Relaxed crystal structures

CoIrO2 (R-3m), relaxed in r2SCAN+U:
{"group": "R-3m", "cell": {"a": 2.764, "c": 18.024}, "sites": [["Ir", "3a", 0, 0, 0], ["Co", "3b", 0, 0, 0.5], ["O", "6c", 0, 0, 0.1107]]}

TlCoO2 (R-3m), relaxed in r2SCAN+U:
{"group": "R-3m", "cell": {"a": 2.981, "c": 18.755}, "sites": [["Tl", "3a", 0, 0, 0], ["Co", "3b", 0, 0, 0.5], ["O", "6c", 0, 0, 0.2168]]}

TlCoO2 (P21/m), relaxed in r2SCAN+U:
{"group": "P2_1/m", "cell": {"a": 4.848, "b": 2.95, "c": 8.49, "beta": 99.26}, "sites": [["Co", "2e", 0.2502, 0.25, 0.0046], ["O", "2e", 0.9375, 0.25, 0.114], ["O", "2e", 0.5459, 0.25, 0.8802], ["Tl", "2e", 0.7081, 0.25, 0.3403]]}

HgCoO2 (P2/m), relaxed in r2SCAN+U:
{"group": "P2/m", "cell": {"a": 4.817, "b": 2.913, "c": 8.758, "beta": 112.03}, "sites": [["Co", "1a", 0, 0, 0], ["Co", "1e", 0.5, 0.5, 0], ["O", "2m", 0.4156, 0, 0.1207], ["O", "2n", 0.9261, 0.5, 0.121], ["Hg", "2n", 0.3024, 0.5, 0.3515]]}
